Relaxed surfaces of Pd4SnGa3 (P21)

Miller indices refer to the conventional cell with roughly a = 10.0 Å, b = 5.0 Å, c = 5.0 Å, beta = 90.5°. A slab's termination, or an adsorbate's site, needn't be the most stable one. Unless it was free, the lattice is the bulk crystal's, which may come from another functional.

A (100) slab (6 Ga, 8 Pd and 2 Sn atoms), relaxed in r2SCAN:
16
Lattice="4.9948 0 0 0 5.0216 0 0 0 22.8019" pbc="T T F"
Sn 1.99 3.282 7.14
Pd 4.5 4.281 7.509
Ga 4.538 1.686 8.153
Pd 2.017 0.752 8.309
Pd 3.08 3.234 9.762
Ga 0.583 4.246 9.806
Ga 3.076 0.794 10.609
Pd 0.603 1.814 10.685
Pd 4.549 4.324 12.117
Ga 2.077 3.305 12.192
Pd 2.073 0.723 13.04
Ga 4.57 1.735 12.996
Pd 3.136 3.263 14.493
Ga 0.614 4.196 14.649
Pd 0.652 1.77 15.293
Sn 3.163 0.771 15.661

A (100) slab with C added as an adsorbate (1 C, 12 Ga, 16 Pd and 4 Sn atoms), relaxed in r2SCAN with the first 16 atoms held:
33
Lattice="4.9948 5.0216 0 -4.9948 5.0216 0 0 0 22.8019" pbc="T T F"
Sn -3.005 3.282 5.89
Sn 1.99 3.282 5.89
Pd -0.495 4.281 6.259
Pd -0.495 9.303 6.259
Ga -0.457 1.686 6.903
Ga -0.457 6.707 6.903
Pd -2.978 5.774 7.059
Pd 2.017 5.774 7.059
Pd -1.915 3.234 8.512
Pd 3.08 3.234 8.512
Ga 0.583 4.246 8.556
Ga 0.583 9.267 8.556
Pd 0.603 1.814 9.435
Ga -1.919 5.816 9.359
Ga 3.076 5.816 9.359
Pd 0.603 6.835 9.435
Pd -0.442 4.307 10.848
Ga -2.937 3.331 10.945
Ga 2.076 3.314 10.923
Pd -0.445 9.341 10.889
Ga -0.475 1.752 11.729
Pd 2.046 5.746 11.762
Pd -2.906 5.791 11.819
Ga -0.435 6.72 11.78
Pd -1.838 3.318 13.252
Pd 3.089 3.261 13.26
Ga 0.584 4.256 13.457
Ga 0.384 9.171 13.478
C -2.976 5.099 13.88
Pd 0.666 1.839 14.014
Pd 0.621 6.734 14.068
Sn 3.125 5.848 14.416
Sn -1.755 6.293 15.173

A (100) slab with C added as an adsorbate (1 C, 12 Ga, 16 Pd and 4 Sn atoms), relaxed in r2SCAN with the first 16 atoms held:
33
Lattice="4.9948 5.0216 0 -4.9948 5.0216 0 0 0 22.8019" pbc="T T F"
Sn -3.005 3.282 5.89
Sn 1.99 3.282 5.89
Pd -0.495 4.281 6.259
Pd -0.495 9.303 6.259
Ga -0.457 1.686 6.903
Ga -0.457 6.707 6.903
Pd -2.978 5.774 7.059
Pd 2.017 5.774 7.059
Pd -1.915 3.234 8.512
Pd 3.08 3.234 8.512
Ga 0.583 4.246 8.556
Ga 0.583 9.267 8.556
Pd 0.603 1.814 9.435
Ga -1.919 5.816 9.359
Ga 3.076 5.816 9.359
Pd 0.603 6.835 9.435
Pd -0.412 9.379 10.806
Ga -2.942 3.344 10.94
Ga 2.047 3.364 10.882
Pd -0.472 4.288 10.907
Ga -0.436 6.738 11.74
Ga -0.453 1.682 11.802
Pd 2.004 5.748 11.822
Pd -2.936 5.816 11.842
Pd 3.259 3.41 13.035
Pd -1.946 3.181 13.222
Ga -4.334 4.368 13.466
Ga 0.309 4.376 13.531
Pd 0.481 6.94 14.062
Pd 0.436 1.768 14.179
C 1.847 3.608 14.605
Sn 2.842 5.743 14.64
Sn -2.027 6.774 15.198

A (100) slab (12 Ga, 16 Pd and 4 Sn atoms), relaxed in r2SCAN with the first 16 atoms held:
32
Lattice="4.9948 5.0216 0 -4.9948 5.0216 0 0 0 22.8019" pbc="T T F"
Sn -3.005 3.282 5.89
Sn 1.99 3.282 5.89
Pd -0.495 4.281 6.259
Pd -0.495 9.303 6.259
Ga -0.457 1.686 6.903
Ga -0.457 6.707 6.903
Pd -2.978 5.774 7.059
Pd 2.017 5.774 7.059
Pd -1.915 3.234 8.512
Pd 3.08 3.234 8.512
Ga 0.583 4.246 8.556
Ga 0.583 9.267 8.556
Pd 0.603 1.814 9.435
Ga -1.919 5.816 9.359
Ga 3.076 5.816 9.359
Pd 0.603 6.835 9.435
Ga -2.918 3.299 10.946
Ga 2.079 3.297 10.947
Pd -0.447 4.315 10.869
Pd -0.447 9.338 10.87
Ga -0.421 1.724 11.743
Ga -0.423 6.744 11.743
Pd -2.917 5.736 11.795
Pd 2.076 5.735 11.792
Pd -1.855 3.235 13.243
Pd 3.141 3.235 13.245
Ga 0.625 4.171 13.393
Ga 0.626 9.19 13.395
Pd 0.662 1.743 14.042
Pd 0.66 6.759 14.041
Sn -1.823 5.756 14.417
Sn 3.176 5.755 14.412

A (100) slab with CH3 added as an adsorbate (1 C, 12 Ga, 3 H, 16 Pd and 4 Sn atoms), relaxed in r2SCAN with the first 16 atoms held:
36
Lattice="4.9948 5.0216 0 -4.9948 5.0216 0 0 0 22.8019" pbc="T T F"
Sn -3.005 3.282 5.89
Sn 1.99 3.282 5.89
Pd -0.495 4.281 6.259
Pd -0.495 9.303 6.259
Ga -0.457 1.686 6.903
Ga -0.457 6.707 6.903
Pd -2.978 5.774 7.059
Pd 2.017 5.774 7.059
Pd -1.915 3.234 8.512
Pd 3.08 3.234 8.512
Ga 0.583 4.246 8.556
Ga 0.583 9.267 8.556
Pd 0.603 1.814 9.435
Ga -1.919 5.816 9.359
Ga 3.076 5.816 9.359
Pd 0.603 6.835 9.435
Ga -2.923 3.323 10.936
Pd -0.443 4.325 10.865
Pd -0.461 9.343 10.876
Ga 2.068 3.297 10.963
Ga -0.464 1.753 11.716
Ga -0.432 6.768 11.736
Pd -2.917 5.745 11.819
Pd 2.059 5.736 11.779
Pd -1.903 3.283 13.252
Pd 3.115 3.252 13.265
Ga 0.53 4.253 13.438
Ga 0.589 9.239 13.405
Pd 0.596 1.797 13.986
Pd 0.611 6.815 14.031
Sn 3.115 5.793 14.387
Sn -1.865 5.809 14.525
C -2.268 5.541 16.659
H -3.18 4.966 16.789
H -1.423 5.008 17.087
H -2.368 6.52 17.123
